Relaxed structures from a DFT study of an adlayer of cod on Ir(211)

They can include metastable forms and reference structures, such as a clean host or a free molecule. Learned potentials proposed many of the starting structures, and made any amorphous part.

A slab (C48H72Ir120), relaxed in rev-vdW-DF2 with the first 60 atoms held:
240
Lattice="13.643 0 0 -2.7286 13.3674 0 0 0 27.5" pbc="T T F"
Ir 6.822 0 6
Ir -0.273 1.337 6
Ir 6.276 2.674 6
Ir -0.819 4.01 6
Ir 5.73 5.347 6
Ir -1.364 6.684 6
Ir 5.184 8.02 6
Ir -1.91 9.357 6
Ir 4.639 10.694 6
Ir -2.456 12.031 6
Ir 2.183 0.446 6.788
Ir 8.732 1.782 6.788
Ir 1.637 3.119 6.788
Ir 8.186 4.456 6.788
Ir 1.091 5.792 6.788
Ir 7.64 7.129 6.788
Ir 0.546 8.466 6.788
Ir 7.094 9.803 6.788
Ir 0 11.139 6.788
Ir 6.549 12.476 6.788
Ir 11.187 0.891 7.575
Ir 4.093 2.228 7.575
Ir 10.642 3.565 7.575
Ir 3.547 4.901 7.575
Ir 10.096 6.238 7.575
Ir 3.002 7.575 7.575
Ir 9.55 8.912 7.575
Ir 2.456 10.248 7.575
Ir 9.004 11.585 7.575
Ir 1.91 12.922 7.575
Ir 0 0 8.363
Ir 6.549 1.337 8.363
Ir -0.546 2.674 8.363
Ir 6.003 4.01 8.363
Ir -1.091 5.347 8.363
Ir 5.457 6.684 8.363
Ir -1.637 8.02 8.363
Ir 4.912 9.357 8.363
Ir -2.183 10.694 8.363
Ir 4.366 12.031 8.363
Ir 9.004 0.446 9.151
Ir 1.91 1.782 9.151
Ir 8.459 3.119 9.151
Ir 1.364 4.456 9.151
Ir 7.913 5.792 9.151
Ir 0.819 7.129 9.151
Ir 7.367 8.466 9.151
Ir 0.273 9.803 9.151
Ir 6.822 11.139 9.151
Ir -0.273 12.476 9.151
Ir 4.366 0.891 9.938
Ir 10.914 2.228 9.938
Ir 3.82 3.565 9.938
Ir 10.369 4.901 9.938
Ir 3.274 6.238 9.938
Ir 9.823 7.575 9.938
Ir 2.729 8.912 9.938
Ir 9.277 10.248 9.938
Ir 2.183 11.585 9.938
Ir 8.732 12.922 9.938
Ir 13.338 1.333 10.723
Ir 6.248 2.664 10.717
Ir 12.796 3.997 10.716
Ir 5.702 5.344 10.709
Ir 12.25 6.679 10.716
Ir 5.153 8.017 10.723
Ir 11.705 9.347 10.718
Ir 4.61 10.681 10.716
Ir 11.159 12.028 10.709
Ir 4.064 13.363 10.716
Ir 2.157 0.441 11.457
Ir 8.711 1.771 11.456
Ir 1.619 3.108 11.463
Ir 8.155 4.449 11.459
Ir 1.063 5.781 11.458
Ir 7.615 7.125 11.457
Ir 0.525 8.455 11.456
Ir 7.076 9.792 11.464
Ir -0.03 11.132 11.459
Ir 6.52 12.465 11.458
Ir 11.19 0.885 12.325
Ir 4.096 2.225 12.327
Ir 10.649 3.555 12.303
Ir 3.549 4.897 12.267
Ir 10.097 6.247 12.28
Ir 3.005 7.569 12.325
Ir 9.554 8.909 12.329
Ir 2.463 10.239 12.306
Ir 9.006 11.582 12.267
Ir 1.911 12.93 12.279
Ir 6.556 1.34 13.111
Ir -0.542 2.673 13.132
Ir 5.996 4.009 13.103
Ir -1.083 5.337 13.118
Ir 5.47 6.681 13.123
Ir -1.629 8.023 13.112
Ir 4.916 9.356 13.132
Ir 11.453 10.693 13.103
Ir 4.374 12.021 13.118
Ir -2.717 13.365 13.122
Ir 8.973 0.419 13.772
Ir 1.877 1.756 13.783
Ir 8.411 3.111 13.767
Ir 1.33 4.448 13.779
Ir 7.873 5.784 13.773
Ir 0.788 7.102 13.773
Ir 7.334 8.44 13.784
Ir 0.226 9.793 13.769
Ir 6.787 11.132 13.779
Ir -0.313 12.467 13.772
Ir 10.257 4.863 14.48
Ir 3.229 6.231 14.517
Ir 2.071 11.546 14.483
Ir 8.687 12.918 14.519
Ir 4.354 0.85 14.581
Ir 10.805 2.215 14.609
Ir 3.737 3.546 14.584
Ir 9.81 7.534 14.583
Ir 2.623 8.897 14.611
Ir 9.193 10.232 14.584
H -1.221 6.008 15.965
H 4.251 12.686 15.956
H 7.676 0.889 16.35
C 4.195 4.794 16.261
H 6.172 5.674 16.293
C 9.636 11.501 16.253
H -2.042 12.406 16.296
C 5.509 0.845 16.384
H 3.614 5.792 16.382
C 10.96 7.544 16.389
H -0.516 7.575 16.355
H 9.04 12.495 16.377
C 4.355 0.005 16.545
C 11.601 2.63 16.548
C 3.436 9.291 16.548
H 1.898 12.276 16.537
C 6.855 0.203 16.608
H 0.086 2.315 16.624
H 10.058 5.618 16.559
C 9.8 6.715 16.561
C -1.341 6.893 16.616
H 5.563 8.957 16.612
C 10.297 2.058 16.714
C 3.366 3.683 16.667
H 11.658 3.723 16.675
H 6.117 3.96 16.721
C 2.129 8.727 16.717
H 3.501 10.383 16.679
C 8.817 10.384 16.664
H -2.078 10.691 16.729
H 5.441 1.848 16.817
H 1.363 4.528 16.761
C 5.583 4.919 16.844
H 10.901 8.553 16.809
H 6.809 11.218 16.752
C 11.019 11.645 16.845
H 12.767 0.869 16.901
H 4.591 7.519 16.895
H 10.287 0.991 16.964
H 9.031 3.808 17.01
H 2.114 7.658 16.961
H 0.872 10.479 17.031
C 12.812 1.946 17.108
C 4.645 8.596 17.101
H 3.945 2.898 17.163
H 9.404 9.61 17.167
C 2.071 3.958 17.391
H 7.866 6.346 17.417
C 7.518 10.651 17.384
H -0.3 12.97 17.4
H 2.937 1.286 17.545
H 8.301 2.292 17.542
C 9.254 2.837 17.486
C 1.095 9.506 17.5
C 3.298 0.249 17.587
C 8.746 6.979 17.601
H 8.401 8.021 17.556
H 0.14 8.963 17.558
H 7.035 9.701 17.648
H 1.585 3.011 17.659
C -1.276 6.429 18.103
C 4.194 13.102 18.094
H 11.814 5.476 18.172
H 3.65 12.144 18.16
C 5.497 5.311 18.346
C 10.914 12.041 18.345
H 2.673 5.794 18.382
H -0.227 6.207 18.364
H 4.97 6.273 18.402
H 8.099 12.489 18.384
H 5.244 12.889 18.356
H 10.36 12.988 18.393
C 12.853 2.213 18.646
C 4.695 8.861 18.639
C 2.399 4.767 18.677
H 6.519 5.497 18.713
C 7.835 11.459 18.674
H -1.715 12.259 18.717
H 12.809 3.307 18.799
H 10.588 3.872 18.835
H 4.653 9.955 18.794
H 2.44 10.526 18.849
C 9.826 3.08 18.913
C 1.674 9.738 18.926
H 0.189 1.885 19.036
H 9.617 5.597 19.009
C 9.325 6.657 19.008
H 5.675 8.531 19.024
H 1.459 12.242 18.988
C 1.152 13.296 18.993
C 6.326 0.706 19.08
C 11.78 7.408 19.087
C 4.832 4.331 19.282
H 1.493 4.846 19.301
C 10.27 11.048 19.279
H 6.926 11.526 19.296
C 5.035 0.792 19.444
C 11.762 1.523 19.436
C 3.606 8.171 19.431
H 7.016 1.443 19.509
C 10.47 1.875 19.542
C 3.516 4.135 19.463
C 10.491 7.507 19.454
H -1.166 8.139 19.515
C 2.316 8.527 19.546
C 8.957 10.835 19.46
H 9.025 3.464 19.568
H 0.879 10.122 19.587
H 3.065 0.011 19.732
H 8.511 6.753 19.747
H 5.517 3.726 19.886
H 10.964 10.449 19.878
H 12.065 0.614 19.966
H 3.909 7.258 19.955
H 9.816 1.224 20.134
H 4.775 1.585 20.149
H 1.662 7.875 20.136
H 3.212 3.377 20.195
H 10.241 8.304 20.159
H 8.66 10.071 20.189

A slab (C48H72Ir120), relaxed in rev-vdW-DF2 with the first 60 atoms held:
240
Lattice="13.643 0 0 -2.7286 13.3674 0 0 0 27.5" pbc="T T F"
Ir 6.822 0 6
Ir -0.273 1.337 6
Ir 6.276 2.674 6
Ir -0.819 4.01 6
Ir 5.73 5.347 6
Ir -1.364 6.684 6
Ir 5.184 8.02 6
Ir -1.91 9.357 6
Ir 4.639 10.694 6
Ir -2.456 12.031 6
Ir 2.183 0.446 6.788
Ir 8.732 1.782 6.788
Ir 1.637 3.119 6.788
Ir 8.186 4.456 6.788
Ir 1.091 5.792 6.788
Ir 7.64 7.129 6.788
Ir 0.546 8.466 6.788
Ir 7.094 9.803 6.788
Ir 0 11.139 6.788
Ir 6.549 12.476 6.788
Ir 11.187 0.891 7.575
Ir 4.093 2.228 7.575
Ir 10.642 3.565 7.575
Ir 3.547 4.901 7.575
Ir 10.096 6.238 7.575
Ir 3.002 7.575 7.575
Ir 9.55 8.912 7.575
Ir 2.456 10.248 7.575
Ir 9.004 11.585 7.575
Ir 1.91 12.922 7.575
Ir 0 0 8.363
Ir 6.549 1.337 8.363
Ir -0.546 2.674 8.363
Ir 6.003 4.01 8.363
Ir -1.091 5.347 8.363
Ir 5.457 6.684 8.363
Ir -1.637 8.02 8.363
Ir 4.912 9.357 8.363
Ir -2.183 10.694 8.363
Ir 4.366 12.031 8.363
Ir 9.004 0.446 9.151
Ir 1.91 1.782 9.151
Ir 8.459 3.119 9.151
Ir 1.364 4.456 9.151
Ir 7.913 5.792 9.151
Ir 0.819 7.129 9.151
Ir 7.367 8.466 9.151
Ir 0.273 9.803 9.151
Ir 6.822 11.139 9.151
Ir -0.273 12.476 9.151
Ir 4.366 0.891 9.938
Ir 10.914 2.228 9.938
Ir 3.82 3.565 9.938
Ir 10.369 4.901 9.938
Ir 3.274 6.238 9.938
Ir 9.823 7.575 9.938
Ir 2.729 8.912 9.938
Ir 9.277 10.248 9.938
Ir 2.183 11.585 9.938
Ir 8.732 12.922 9.938
Ir 13.34 1.335 10.716
Ir 6.25 2.662 10.715
Ir 12.794 4.002 10.722
Ir 5.699 5.343 10.72
Ir 12.253 6.676 10.716
Ir 5.159 8.013 10.716
Ir 11.702 9.35 10.722
Ir 4.615 10.687 10.713
Ir 11.162 12.022 10.712
Ir 4.062 13.36 10.722
Ir 2.157 0.434 11.45
Ir 8.705 1.77 11.46
Ir 1.611 3.115 11.459
Ir 8.152 4.444 11.462
Ir 1.068 5.781 11.456
Ir 7.612 7.123 11.462
Ir 0.517 8.455 11.46
Ir 7.074 9.791 11.46
Ir -0.024 11.131 11.457
Ir 6.522 12.466 11.465
Ir 11.191 0.886 12.32
Ir 4.105 2.235 12.268
Ir 10.639 3.562 12.308
Ir 3.561 4.923 12.314
Ir 10.098 6.246 12.28
Ir 2.999 7.593 12.281
Ir 9.553 8.907 12.328
Ir 2.473 10.243 12.296
Ir 9.006 11.58 12.266
Ir 1.929 12.897 12.294
Ir 6.548 1.326 13.143
Ir -0.542 2.676 13.118
Ir 5.999 4.003 13.116
Ir -1.084 5.342 13.135
Ir 5.45 6.683 13.132
Ir -1.63 8.019 13.114
Ir 4.931 9.357 13.133
Ir -2.18 10.696 13.117
Ir 4.366 12.028 13.123
Ir -2.71 13.365 13.113
Ir 8.975 0.425 13.787
Ir 1.872 1.768 13.768
Ir 8.425 3.09 13.782
Ir 1.341 4.444 13.784
Ir 7.867 5.776 13.769
Ir 0.785 7.101 13.776
Ir 7.332 8.442 13.782
Ir 0.232 9.785 13.762
Ir 6.792 11.126 13.778
Ir -0.296 12.466 13.777
Ir 4.206 0.881 14.54
Ir 3.731 3.496 14.535
Ir 10.254 4.858 14.493
Ir 2.644 8.877 14.492
Ir 8.693 12.912 14.505
Ir 10.869 2.208 14.613
Ir 3.194 6.223 14.62
Ir 9.79 7.533 14.579
Ir 9.193 10.226 14.588
Ir 2.106 11.569 14.595
H 6.68 3.26 16.21
H -1.169 6.216 16.184
C 9.686 11.459 16.243
H -1.936 12.238 16.188
H 9.164 12.492 16.34
H 0.296 2.862 16.434
C 4.548 3.01 16.435
H 5.672 7.117 16.441
H 4.79 11.045 16.386
C 4.498 1.526 16.527
C 11.781 2.725 16.497
H 10.028 5.48 16.48
C 9.667 6.561 16.474
C 3.516 7.25 16.544
C 10.751 7.508 16.482
C 1.974 10.6 16.504
H 2.596 9.681 16.55
C 2.77 11.788 16.608
H 13.325 1.231 16.735
C 10.639 1.896 16.736
H 11.631 3.803 16.659
C 3.092 5.89 16.71
C 8.806 10.399 16.679
H 6.887 11.392 16.746
H 5.489 1.095 16.756
H 5.857 4.711 16.783
H -0.779 7.832 16.793
H 2.724 7.948 16.842
H -2.087 10.568 16.762
C 11.082 11.563 16.802
C 5.871 3.611 16.877
C 12.126 7.018 16.86
H 5.077 8.704 16.91
H 0.063 9.656 16.856
H 10.882 0.854 16.969
C 13.148 2.296 16.958
H 3.704 3.435 17.01
H 3.903 5.22 16.993
C 4.894 7.625 17.036
H 10.526 8.462 16.963
H 9.004 3.274 17.124
H 7.666 6.011 17.064
C 4.193 11.652 17.086
H 2.249 12.622 17.07
H 1.399 4.632 17.211
H 1.073 6.377 17.241
H 9.327 9.592 17.203
H 4.684 12.64 17.156
H 2.502 1.621 17.339
H 8.073 7.715 17.337
C 0.705 10.439 17.294
H 0.127 11.375 17.274
H 0.423 13.353 17.305
C 8.473 6.689 17.387
C 7.531 10.774 17.391
C 3.425 1.035 17.497
C 1.831 5.613 17.477
C 9.496 2.398 17.581
H 8.726 1.615 17.687
H 6.957 9.872 17.667
H 10.466 13.046 18.229
H 6.5 2.122 18.327
C 6.21 3.186 18.34
H 11.538 5.473 18.251
C 12.018 6.464 18.314
H 3.888 9.878 18.264
C 11.011 12.09 18.258
H 8.228 12.606 18.319
C -0.405 2.577 18.491
H 5.153 6.09 18.535
C 5.021 7.183 18.527
C 4.129 10.931 18.466
H -0.64 3.646 18.645
H -1.609 12.327 18.599
H 7.095 3.752 18.671
H -0.616 6.302 18.725
H 1.684 9.129 18.7
C 1.079 10.049 18.749
C 7.924 11.601 18.654
H 0.645 2.447 18.806
H 10.631 3.748 18.823
H 9.311 5.314 18.826
C 8.9 6.336 18.839
H 5.945 7.616 18.948
H 5.123 10.944 18.941
H 4.862 0.6 19.039
C 3.907 1.146 18.97
C 10.084 2.802 18.964
C 2.189 5.611 18.989
H 2.955 4.834 19.128
C 11.221 7.343 19.24
C 5.08 3.388 19.309
H 0.154 9.784 19.29
C 10.357 11.166 19.257
H 7.038 11.745 19.295
C 12.357 1.719 19.374
C 3.85 7.557 19.406
C 9.04 10.978 19.447
C 3.102 11.489 19.414
C 4.073 2.53 19.54
H 7.997 6.298 19.47
C 9.895 7.292 19.452
C 1.814 11.117 19.525
H 3.194 0.591 19.601
C 11.03 1.799 19.57
H 1.308 5.279 19.562
C 2.677 6.917 19.573
H 9.261 3.009 19.669
H 11.783 8.136 19.749
H 5.058 4.346 19.84
H 12.876 0.925 19.921
H 11.042 10.582 19.882
H 3.966 8.489 19.969
H 9.47 8.044 20.124
H 3.442 12.309 20.059
H 10.581 1.057 20.24
H 3.293 2.848 20.24
H 8.738 10.254 20.212
H 1.97 7.401 20.256
H 1.206 11.666 20.252

A slab (C48H72Ir120), relaxed in rev-vdW-DF2 with the first 60 atoms held:
240
Lattice="13.643 0 0 -2.7286 13.3674 0 0 0 27.5" pbc="T T F"
Ir 6.822 0 6
Ir -0.273 1.337 6
Ir 6.276 2.674 6
Ir -0.819 4.01 6
Ir 5.73 5.347 6
Ir -1.364 6.684 6
Ir 5.184 8.02 6
Ir -1.91 9.357 6
Ir 4.639 10.694 6
Ir -2.456 12.031 6
Ir 2.183 0.446 6.788
Ir 8.732 1.782 6.788
Ir 1.637 3.119 6.788
Ir 8.186 4.456 6.788
Ir 1.091 5.792 6.788
Ir 7.64 7.129 6.788
Ir 0.546 8.466 6.788
Ir 7.094 9.803 6.788
Ir 0 11.139 6.788
Ir 6.549 12.476 6.788
Ir 11.187 0.891 7.575
Ir 4.093 2.228 7.575
Ir 10.642 3.565 7.575
Ir 3.547 4.901 7.575
Ir 10.096 6.238 7.575
Ir 3.002 7.575 7.575
Ir 9.55 8.912 7.575
Ir 2.456 10.248 7.575
Ir 9.004 11.585 7.575
Ir 1.91 12.922 7.575
Ir 0 0 8.363
Ir 6.549 1.337 8.363
Ir -0.546 2.674 8.363
Ir 6.003 4.01 8.363
Ir -1.091 5.347 8.363
Ir 5.457 6.684 8.363
Ir -1.637 8.02 8.363
Ir 4.912 9.357 8.363
Ir -2.183 10.694 8.363
Ir 4.366 12.031 8.363
Ir 9.004 0.446 9.151
Ir 1.91 1.782 9.151
Ir 8.459 3.119 9.151
Ir 1.364 4.456 9.151
Ir 7.913 5.792 9.151
Ir 0.819 7.129 9.151
Ir 7.367 8.466 9.151
Ir 0.273 9.803 9.151
Ir 6.822 11.139 9.151
Ir -0.273 12.476 9.151
Ir 4.366 0.891 9.938
Ir 10.914 2.228 9.938
Ir 3.82 3.565 9.938
Ir 10.369 4.901 9.938
Ir 3.274 6.238 9.938
Ir 9.823 7.575 9.938
Ir 2.729 8.912 9.938
Ir 9.277 10.248 9.938
Ir 2.183 11.585 9.938
Ir 8.732 12.922 9.938
Ir 13.339 1.33 10.714
Ir 6.25 2.662 10.717
Ir 12.794 4.003 10.716
Ir 5.702 5.344 10.716
Ir 12.252 6.675 10.713
Ir 5.157 8.011 10.721
Ir 11.702 9.351 10.716
Ir 4.615 10.687 10.715
Ir 11.161 12.026 10.712
Ir 4.06 13.362 10.729
Ir 1.065 5.784 11.448
Ir 2.162 0.433 11.456
Ir 8.711 1.77 11.461
Ir 1.608 3.108 11.459
Ir 8.155 4.445 11.459
Ir 7.617 7.123 11.461
Ir 0.518 8.458 11.454
Ir 7.073 9.791 11.463
Ir -0.024 11.135 11.457
Ir 6.521 12.465 11.463
Ir 11.19 0.885 12.324
Ir 4.097 2.225 12.283
Ir 10.641 3.559 12.3
Ir 3.556 4.911 12.285
Ir 10.095 6.246 12.279
Ir 3.001 7.584 12.307
Ir 9.554 8.909 12.327
Ir 2.468 10.258 12.278
Ir 9.003 11.582 12.265
Ir 1.916 12.917 12.34
Ir 6.555 1.335 13.134
Ir 13.094 2.669 13.107
Ir 6.01 4.004 13.127
Ir -1.084 5.342 13.135
Ir 5.455 6.684 13.125
Ir -1.636 8.019 13.103
Ir 4.928 9.356 13.135
Ir 11.458 10.694 13.111
Ir 4.372 12.027 13.125
Ir -2.71 13.366 13.117
Ir 8.976 0.423 13.787
Ir 1.874 1.767 13.774
Ir 8.428 3.096 13.782
Ir 1.326 4.437 13.765
Ir 7.872 5.774 13.774
Ir 0.774 7.102 13.764
Ir 7.337 8.441 13.785
Ir 0.219 9.79 13.755
Ir 6.795 11.127 13.779
Ir -0.306 12.456 13.782
Ir 3.719 3.547 14.474
Ir 10.266 4.861 14.486
Ir 2.606 8.86 14.504
Ir 8.695 12.918 14.513
Ir 4.269 0.902 14.601
Ir 10.869 2.213 14.617
Ir 3.192 6.222 14.589
Ir 9.803 7.531 14.58
Ir 9.21 10.226 14.585
Ir 2.133 11.534 14.59
H -1.116 6.218 16.177
H 4.832 10.337 16.23
C 9.671 11.496 16.23
H -1.971 12.336 16.224
H 9.094 12.505 16.338
H 0.276 3.12 16.357
H 5.841 5.511 16.355
C 10.853 7.575 16.437
H 2.433 9.301 16.372
C 1.96 10.364 16.366
H 6.81 0.504 16.501
C 4.975 1.687 16.462
C 11.773 2.865 16.463
H 10.134 5.558 16.538
C 3.962 6.581 16.544
C 9.775 6.629 16.527
H 4.757 2.77 16.554
H 11.558 3.934 16.611
C 2.964 5.559 16.627
H -0.651 7.865 16.608
H 6.881 11.272 16.626
C 2.96 11.382 16.551
C 3.835 0.856 16.708
H -0.251 1.47 16.713
C 8.839 10.399 16.67
C 10.696 1.972 16.757
H 7.008 2.226 16.813
H 3.358 4.534 16.755
C -1.409 7.088 16.791
H -0.056 9.696 16.778
H -2.097 10.679 16.839
C 11.043 11.66 16.831
C -0.477 2.531 16.91
H 5.984 7.193 16.897
H 3.622 7.566 16.876
H 10.655 8.555 16.875
H 11.02 0.959 17.015
C 6.348 1.367 17.005
C 5.368 6.285 16.985
C 4.343 10.979 16.983
H 1.311 13.201 17.032
H 4.97 11.876 17.112
H 2.608 12.239 17.126
H 2.462 2.448 17.211
H 8.989 3.256 17.171
H 0.923 5.101 17.196
H 9.392 9.629 17.217
C 0.726 10.323 17.234
H 1.752 0.825 17.297
H 7.854 6.035 17.255
H 1.372 6.812 17.322
C 7.525 10.719 17.326
H 0.306 11.34 17.318
H 8.168 7.774 17.388
C 2.671 1.4 17.486
C 1.742 5.785 17.47
C 8.628 6.778 17.49
C 9.555 2.427 17.629
H 6.995 9.791 17.6
H 8.855 1.595 17.787
H 3.811 9.191 18.088
H 8.041 12.626 18.221
H 10.332 13.164 18.195
H 11.698 5.683 18.341
C 12.181 6.673 18.294
C 4.206 10.192 18.323
C 10.895 12.219 18.27
C -0.387 2.86 18.434
H 4.855 4.761 18.425
C 6.208 1.086 18.527
C 5.28 5.776 18.455
H 1.588 8.794 18.499
H -0.726 3.902 18.565
C 1.099 9.775 18.637
C 7.792 11.611 18.575
H -1.747 12.484 18.649
H 5.685 0.125 18.653
H 0.671 2.846 18.735
H -0.44 6.548 18.679
H 10.648 3.868 18.805
H 5.205 10.035 18.759
H 6.293 5.681 18.879
C 9.118 6.555 18.948
H 7.21 0.958 18.973
C 3.055 1.284 18.995
C 10.15 2.901 18.985
H 2.599 4.54 19.006
C 2.152 5.547 18.953
H 9.549 5.543 19.007
H 3.372 0.24 19.176
C 11.42 7.626 19.175
H 0.169 9.583 19.196
H 6.865 11.706 19.165
C 12.475 1.946 19.349
C 5.458 2.163 19.261
C 4.434 6.658 19.334
C 3.309 10.859 19.33
C 10.224 11.314 19.277
C 10.108 7.575 19.449
C 8.909 11.087 19.436
C 4.13 2.243 19.451
C 3.106 6.57 19.527
C 1.982 10.689 19.452
H 2.153 1.443 19.609
C 11.152 1.954 19.587
H 1.246 5.513 19.58
H 8.237 6.555 19.611
H -1.651 8.461 19.596
H 6.067 2.987 19.652
H 9.329 3.091 19.698
H 4.954 7.491 19.822
H 13.063 1.188 19.875
H 3.769 3.118 20.001
H 10.903 10.786 19.957
H 3.788 11.586 19.997
H 9.695 8.369 20.077
H 2.648 7.333 20.166
H 8.611 10.391 20.229
H 1.468 11.287 20.213
H 10.758 1.194 20.271

A slab (C48H72Ir120), relaxed in rev-vdW-DF2 with the first 60 atoms held:
240
Lattice="13.643 0 0 -2.7286 13.3674 0 0 0 27.5" pbc="T T F"
Ir 6.822 0 6
Ir -0.273 1.337 6
Ir 6.276 2.674 6
Ir -0.819 4.01 6
Ir 5.73 5.347 6
Ir -1.364 6.684 6
Ir 5.184 8.02 6
Ir -1.91 9.357 6
Ir 4.639 10.694 6
Ir -2.456 12.031 6
Ir 2.183 0.446 6.788
Ir 8.732 1.782 6.788
Ir 1.637 3.119 6.788
Ir 8.186 4.456 6.788
Ir 1.091 5.792 6.788
Ir 7.64 7.129 6.788
Ir 0.546 8.466 6.788
Ir 7.094 9.803 6.788
Ir 0 11.139 6.788
Ir 6.549 12.476 6.788
Ir 11.187 0.891 7.575
Ir 4.093 2.228 7.575
Ir 10.642 3.565 7.575
Ir 3.547 4.901 7.575
Ir 10.096 6.238 7.575
Ir 3.002 7.575 7.575
Ir 9.55 8.912 7.575
Ir 2.456 10.248 7.575
Ir 9.004 11.585 7.575
Ir 1.91 12.922 7.575
Ir 0 0 8.363
Ir 6.549 1.337 8.363
Ir -0.546 2.674 8.363
Ir 6.003 4.01 8.363
Ir -1.091 5.347 8.363
Ir 5.457 6.684 8.363
Ir -1.637 8.02 8.363
Ir 4.912 9.357 8.363
Ir -2.183 10.694 8.363
Ir 4.366 12.031 8.363
Ir 9.004 0.446 9.151
Ir 1.91 1.782 9.151
Ir 8.459 3.119 9.151
Ir 1.364 4.456 9.151
Ir 7.913 5.792 9.151
Ir 0.819 7.129 9.151
Ir 7.367 8.466 9.151
Ir 0.273 9.803 9.151
Ir 6.822 11.139 9.151
Ir -0.273 12.476 9.151
Ir 4.366 0.891 9.938
Ir 10.914 2.228 9.938
Ir 3.82 3.565 9.938
Ir 10.369 4.901 9.938
Ir 3.274 6.238 9.938
Ir 9.823 7.575 9.938
Ir 2.729 8.912 9.938
Ir 9.277 10.248 9.938
Ir 2.183 11.585 9.938
Ir 8.732 12.922 9.938
Ir 6.789 -0.001 10.719
Ir 13.345 1.326 10.72
Ir 6.243 2.664 10.731
Ir 12.794 4 10.719
Ir 5.704 5.338 10.711
Ir 12.251 6.676 10.709
Ir 5.154 8.019 10.713
Ir 11.704 9.351 10.713
Ir 4.616 10.686 10.713
Ir 11.158 12.023 10.72
Ir 2.162 0.442 11.465
Ir 8.709 1.774 11.465
Ir 1.618 3.105 11.467
Ir 8.164 4.439 11.463
Ir 1.064 5.782 11.456
Ir 7.612 7.115 11.456
Ir 0.52 8.459 11.45
Ir 7.073 9.792 11.458
Ir -0.029 11.136 11.461
Ir 6.522 12.468 11.459
Ir 11.19 0.895 12.29
Ir 4.092 2.242 12.35
Ir 10.649 3.553 12.336
Ir 3.551 4.901 12.269
Ir 10.095 6.226 12.256
Ir 3 7.58 12.295
Ir 9.56 8.893 12.311
Ir 2.459 10.253 12.262
Ir 9.014 11.564 12.312
Ir 1.912 12.922 12.323
Ir 6.546 1.338 13.13
Ir -0.538 2.675 13.116
Ir 6.008 4.005 13.126
Ir -1.091 5.342 13.113
Ir 5.474 6.684 13.101
Ir -1.621 8.019 13.118
Ir 4.919 9.355 13.12
Ir 11.46 10.685 13.118
Ir 4.374 12.027 13.114
Ir -2.723 13.359 13.141
Ir 8.971 0.421 13.782
Ir 1.875 1.759 13.79
Ir 8.429 3.088 13.787
Ir 1.323 4.455 13.769
Ir 7.878 5.776 13.771
Ir 0.769 7.113 13.76
Ir 7.337 8.445 13.774
Ir 0.235 9.79 13.768
Ir 6.785 11.127 13.778
Ir -0.313 12.456 13.785
Ir 3.214 6.285 14.499
Ir 9.776 7.546 14.493
Ir 2.123 11.561 14.5
Ir 8.636 12.867 14.501
Ir 4.303 0.851 14.614
Ir 10.904 2.172 14.597
Ir 3.705 3.592 14.629
Ir 10.28 4.875 14.59
Ir 2.636 8.878 14.568
Ir 9.213 10.212 14.605
H 6.024 5.946 16.047
C 4.058 5.074 16.156
H 3.38 6.094 16.246
C 10.641 6.211 16.235
H 0.493 2.404 16.343
C 3.007 10.094 16.305
C 11.975 2.312 16.447
H 9.963 7.141 16.378
H 4.905 11.125 16.415
H -1.998 11.746 16.41
H -0.153 0.773 16.533
C 5.189 1.263 16.512
H -0.924 5.693 16.524
H -1.242 7.427 16.476
H 10.937 9.381 16.463
C 10.193 10.188 16.53
H 2.355 11.014 16.459
C 10.857 1.43 16.621
H 1.198 4.785 16.564
C 2.279 8.89 16.645
H 4.178 13.288 16.563
C 4.089 0.373 16.717
H 11.165 0.359 16.667
H 7.285 1.645 16.679
H 5.002 2.314 16.72
C 3.236 4.026 16.708
C 9.892 5.044 16.665
H 4.988 9.385 16.714
C 8.843 9.752 16.718
H 7.099 11.041 16.748
C -0.303 1.821 16.835
H 11.842 3.347 16.779
C 5.391 5.405 16.77
C 12.003 6.469 16.845
H 8.728 8.667 16.775
H 0.243 9.607 16.836
H 7.992 6.015 16.866
C 4.378 10.287 16.899
H 1.663 12.701 16.905
C 6.56 0.879 16.989
H 5.902 4.463 17.028
H 2.935 8.132 17.082
C 10.81 11.45 17.072
H 10.098 12.284 17.052
H 9.078 2.513 17.237
H 10.511 4.309 17.189
H 2.511 1.712 17.311
H 7.975 4.305 17.337
C 1.909 4.416 17.326
H 2.087 0.001 17.41
H 3.795 3.35 17.365
C 8.577 5.227 17.367
C 0.973 8.986 17.388
H 0.532 7.986 17.507
C 7.718 10.457 17.451
C 2.904 0.723 17.569
C 9.743 1.718 17.601
H 9.129 0.812 17.714
H 4.573 7.151 17.746
H 1.456 3.547 17.809
H 2.317 6.479 17.866
H 7.056 9.668 17.851
C 5.18 6.275 18.036
H 8.565 12.31 18.177
C -0.212 1.99 18.386
C 2.124 5.53 18.391
C 11.865 6.465 18.394
H 6.156 6.68 18.351
H -1.475 10.454 18.408
C 4.227 10.56 18.422
C 6.458 0.762 18.544
C -2.277 11.213 18.488
H 3.521 11.397 18.529
H -0.497 3.034 18.618
H 1.414 10.709 18.631
C 8.138 11.394 18.596
H 0.838 1.883 18.695
H 11.706 5.425 18.729
H -0.831 6.803 18.846
C 1.263 9.625 18.782
H 5.191 10.92 18.815
H -1.753 12.125 18.833
H 3.25 13.166 18.768
H 10.836 3.109 18.854
C 8.85 5.615 18.851
H 1.18 5.669 18.944
C 10.734 7.344 18.852
H 7.466 0.723 18.989
C 10.332 2.136 18.976
C 9.45 6.988 19.022
H 10.974 8.402 18.987
C 3.366 0.675 19.059
H 7.216 11.715 19.113
C 12.611 1.049 19.229
C 5.64 1.841 19.198
C 4.541 5.556 19.199
H 1.098 13.054 19.24
H 9.513 4.851 19.29
H 8.75 7.788 19.292
C 3.747 9.407 19.268
C 4.317 1.787 19.428
C 3.243 5.249 19.357
H 7.902 5.56 19.411
H 0.377 9.516 19.429
C 11.305 1.133 19.523
H 6.167 2.762 19.479
C 2.472 9.026 19.455
C 9.076 10.805 19.612
C 10.416 10.755 19.563
H 13.157 0.211 19.672
H 2.48 0.726 19.715
H 9.502 2.293 19.686
H 4.524 8.827 19.778
H 3.854 2.667 19.882
H 5.229 5.231 19.989
H 2.293 8.156 20.095
H 10.886 0.362 20.177
H 2.961 4.706 20.266
H 10.918 10.311 20.432
H 8.603 10.375 20.503
